Relaxed crystal structures

Ta4AlC3 (P63/mmc), relaxed in OFR2:
{"group": "P6_3/mmc", "cell": {"a": 3.121, "c": 24.086}, "sites": [["Ta", "4e", 0, 0, 0.1579], ["Ta", "4f", "1/3", "2/3", 0.0554], ["Al", "2c", "1/3", "2/3", 0.25], ["C", "2a", 0, 0, 0], ["C", "4f", "1/3", "2/3", 0.6083]]}
